Relaxed structures from a DFT study of these cases:
- solid Al(C9H22N3Si)(Me)2 (C9H22N3Si has SMILES [CH2-][Si](C)(C)C1N(C)CN(C)CN1C); molecular crystal, 4 formula units per primitive cell
- gaseous Al(C9H22N3Si)(Me)2 (C9H22N3Si has SMILES [CH2-][Si](C)(C)C1N(C)CN(C)CN1C); 4 formula units per primitive cell

They can include metastable forms, forms that only their symmetry keeps from distorting, and reference structures, such as a clean host or a free molecule. Many lattices were held, and may come from another functional.

The crystal (AlSiC11H28N3), relaxed in rev-vdW-DF2 with the lattice free:
{"group": "P2_1/c", "cell": {"a": 6.65, "b": 19.458, "c": 13.563, "beta": 118.26}, "sites": [["Al", "4e", 0.3835, 0.25, 0.7636], ["C", "4e", 0.0728, 0.5931, 0.8842], ["C", "4e", 0.0979, 0.2123, 0.1359], ["C", "4e", 0.1307, 0.5737, 0.3482], ["C", "4e", 0.1664, 0.0792, 0.0313], ["C", "4e", 0.2625, 0.1642, 0.4021], ["C", "4e", 0.331, 0.6596, 0.0422], ["C", "4e", 0.3317, 0.5378, 0.0565], ["C", "4e", 0.3546, 0.7419, 0.7684], ["C", "4e", 0.3698, 0.1758, 0.8608], ["C", "4e", 0.401, 0.1031, 0.2852], ["C", "4e", 0.411, 0.5212, 0.7776], ["H", "4e", 0.0147, 0.0884, 0.9496], ["H", "4e", 0.0517, 0.5435, 0.8412], ["H", "4e", 0.0532, 0.7302, 0.358], ["H", "4e", 0.0563, 0.6349, 0.8262], ["H", "4e", 0.0678, 0.0986, 0.5935], ["H", "4e", 0.0775, 0.2289, 0.0537], ["H", "4e", 0.096, 0.1791, 0.3327], ["H", "4e", 0.1113, 0.5175, 0.3378], ["H", "4e", 0.1573, 0.594, 0.2793], ["H", "4e", 0.1888, 0.733, 0.6931], ["H", "4e", 0.1992, 0.539, 0.0866], ["H", "4e", 0.2008, 0.0236, 0.0399], ["H", "4e", 0.2092, 0.6651, 0.0769], ["H", "4e", 0.2121, 0.1762, 0.8687], ["H", "4e", 0.2345, 0.5243, 0.7096], ["H", "4e", 0.2495, 0.1135, 0.4342], ["H", "4e", 0.288, 0.5836, 0.4272], ["H", "4e", 0.3053, 0.7031, 0.9856], ["H", "4e", 0.3104, 0.0102, 0.5093], ["H", "4e", 0.3113, 0.1049, 0.0286], ["H", "4e", 0.3135, 0.2028, 0.4689], ["H", "4e", 0.3346, 0.7136, 0.3136], ["H", "4e", 0.3824, 0.1242, 0.8301], ["H", "4e", 0.3839, 0.6965, 0.8229], ["H", "4e", 0.4469, 0.5678, 0.8293], ["H", "4e", 0.4616, 0.6099, 0.2399], ["H", "4e", 0.4727, 0.0201, 0.7605], ["H", "4e", 0.4851, 0.6798, 0.5535], ["N", "4e", 0.298, 0.5955, 0.982], ["N", "4e", 0.4359, 0.1631, 0.3618], ["N", "4e", 0.4393, 0.0389, 0.3475], ["Si", "4e", 0.1183, 0.1167, 0.1462]]}

A free molecule (1 Al, 11 C, 28 H, 3 N and 1 Si atoms), relaxed in rev-vdW-DF2:
44
pbc="F F F"
H -2.726 -2.148 -2.895
H -3.292 -3.103 -1.5
H -1.652 -3.388 -2.169
H 0.03 -2.372 2.437
H -1.71 -2.201 2.835
H -0.586 -0.868 3.191
H -0.72 -2.893 0.122
H -2.421 -2.65 0.679
H -1.834 1.526 -1.577
H -1.092 2.136 -0.077
H -2.317 0.82 0.006
H 0.084 -1.508 -1.768
H -1.104 -0.433 -2.59
H 2.305 -0.785 -2.752
H 2.819 -0.895 -1.055
H 3.576 0.274 -2.14
H 1.485 2.826 -3.446
H -0.048 3.15 -2.625
H 0.118 1.74 -3.694
H 2.927 -0.349 2.027
H 1.814 -0.553 3.402
H 2.796 0.924 3.258
H 0.238 2.696 3.39
H -0.823 1.275 3.522
H -1.098 2.473 2.241
H 0.835 -1.051 0.354
H 2.722 2.26 0.541
H 1.195 3.149 0.383
N -1.927 -1.578 -1.043
N -1.123 -1.079 1.167
C -2.416 -2.609 -1.945
C -0.825 -1.658 2.469
C -1.548 -2.132 0.248
C -1.487 1.241 -0.576
C -0.806 -0.855 -1.617
C 2.606 -0.186 -1.875
C 0.639 2.34 -2.926
C 2.219 0.179 2.687
C -0.317 1.942 2.807
C 0.008 -0.337 0.611
C 1.64 2.139 0.358
N -0.388 0.245 -0.721
Al 1.31 1.248 -1.411
Si 0.894 1.049 1.668
